Relaxed structures: Fm-3m LaSe(100) on I4/mmm BaO2(110)

4 cells of LaSe(100) on 4 of BaO2(110), with [011] along [1-11]; the film is strained by +0.9% and −2.2% in the plane and +0.4% along its normal. The learned potential PET-MAD placed the film on the substrate, for up to three pairs of terminations. DFT then relaxed up to 6 Å on each side of the interface, with the rest of the substrate held and the rest of the film rigid, and the same atoms of each slab alone.

The interface (28 Ba, 16 La, 56 O and 16 Se atoms), relaxed in r2SCAN+rVV10:
116
Lattice="4.3344 0 0 0.2551 16.8509 0 0 0 43.2" pbc="T T F"
O 2.243 1.648 7.099
O 1.078 2.562 7.101
Ba 3.315 4.209 7.092
O 1.223 5.861 7.099
O 4.392 6.774 7.101
Ba 2.295 8.422 7.092
O 0.203 10.073 7.099
O 3.373 10.987 7.101
Ba 1.276 12.635 7.092
O 3.518 14.286 7.099
O 2.353 15.2 7.101
Ba 0.256 16.847 7.092
O 3.751 0.458 9.709
Ba 1.657 2.102 9.736
O 3.899 3.755 9.703
O 2.731 4.671 9.709
Ba 0.637 6.315 9.736
O 2.879 7.967 9.703
O 1.711 8.884 9.709
Ba 3.951 10.528 9.736
O 1.859 12.18 9.703
O 0.692 13.096 9.709
Ba 2.932 14.741 9.736
O 0.839 16.393 9.703
Ba 0 0 12.42
O 2.243 1.646 12.42
O 1.072 2.567 12.42
Ba 3.315 4.213 12.42
O 1.223 5.859 12.42
O 4.386 6.78 12.42
Ba 2.295 8.425 12.42
O 0.203 10.071 12.42
O 3.367 10.992 12.42
Ba 1.275 12.638 12.42
O 3.518 14.284 12.42
O 2.347 15.205 12.42
O 3.749 0.461 15.1
Ba 1.657 2.106 15.1
O 3.9 3.752 15.1
O 2.729 4.673 15.1
Ba 0.637 6.319 15.1
O 2.88 7.965 15.1
O 1.709 8.886 15.1
Ba 3.952 10.532 15.1
O 1.86 12.178 15.1
O 0.689 13.099 15.1
Ba 2.932 14.745 15.1
O 0.841 16.39 15.1
Ba 0 0 17.78
O 2.243 1.646 17.78
O 1.072 2.567 17.78
Ba 3.315 4.213 17.78
O 1.223 5.859 17.78
O 4.386 6.78 17.78
Ba 2.295 8.425 17.78
O 0.203 10.071 17.78
O 3.367 10.992 17.78
Ba 1.275 12.638 17.78
O 3.518 14.284 17.78
O 2.347 15.205 17.78
Ba 1.667 2.152 20.443
O 2.716 4.672 20.397
Ba 3.935 10.493 20.416
O 0.685 13.007 20.404
O 0.865 16.48 20.404
O 3.774 0.526 20.538
O 3.869 3.758 20.506
Ba 0.628 6.32 20.483
O 2.86 7.992 20.528
O 1.701 8.905 20.468
O 1.846 12.098 20.519
Ba 2.946 14.751 20.519
O 0.836 6.104 23.012
O 2.229 14.721 23.041
O 3.699 14.701 23.029
Ba 3.004 4.544 23.134
Ba 0.518 0.141 23.184
Ba 2.128 8.464 23.213
Ba 0.838 12.476 23.158
O 1.656 2.476 23.732
O 4.231 9.967 23.673
O 2.99 12.502 24.546
O 2.978 16.827 24.594
O 2.894 6.576 24.898
La 0.687 6.337 25.512
La 2.986 14.713 25.511
La 2.417 1.808 25.792
La 3.366 10.76 25.807
Se 0.232 3.757 26.804
Se 0.904 12.835 26.84
Se 1.188 8.905 26.867
Se 0.743 16.603 26.854
Se 2.764 2.07 29.721
La 0.632 4.179 29.719
Se 2.862 6.312 29.664
La 0.757 8.448 29.742
Se 2.965 10.56 29.734
La 0.837 16.821 29.75
La 0.811 12.653 29.753
Se 2.991 14.735 29.759
La 2.8 2.099 32.815
Se 0.664 4.206 32.771
La 2.864 6.312 32.815
Se 0.728 8.419 32.771
La 2.928 10.524 32.815
Se 0.792 12.631 32.771
La 2.991 14.737 32.815
Se 0.855 16.844 32.771
La 0.662 4.209 35.677
La 0.726 8.422 35.677
La 0.79 12.635 35.677
La 0.854 16.847 35.677
Se 2.798 2.103 35.978
Se 2.862 6.316 35.978
Se 2.926 10.529 35.978
Se 2.989 14.741 35.978

The strained slab of Fm-3m LaSe(100) alone (16 La and 16 Se atoms), relaxed in r2SCAN+rVV10:
32
Lattice="4.3344 0 0 0.2551 16.8509 0 0 0 22.4" pbc="T T F"
Se 0.665 4.205 6.476
Se 0.729 8.418 6.477
Se 0.793 12.631 6.477
Se 0.856 16.843 6.477
La 2.801 2.099 6.798
La 2.864 6.312 6.798
La 2.928 10.524 6.798
La 2.992 14.737 6.798
La 0.666 4.202 9.618
La 0.73 8.415 9.62
La 0.794 12.628 9.619
La 0.857 16.841 9.62
Se 2.802 2.096 9.726
Se 2.865 6.309 9.726
Se 2.929 10.521 9.726
Se 2.993 14.734 9.726
La 2.803 2.093 12.736
Se 0.667 4.2 12.692
La 2.866 6.306 12.736
Se 0.731 8.413 12.692
La 2.93 10.518 12.736
Se 0.794 12.626 12.692
La 2.994 14.731 12.736
Se 0.858 16.838 12.692
La 0.665 4.203 15.599
La 0.729 8.416 15.599
La 0.792 12.629 15.599
La 0.856 16.841 15.599
Se 2.801 2.097 15.9
Se 2.864 6.31 15.9
Se 2.928 10.523 15.9
Se 2.992 14.735 15.9
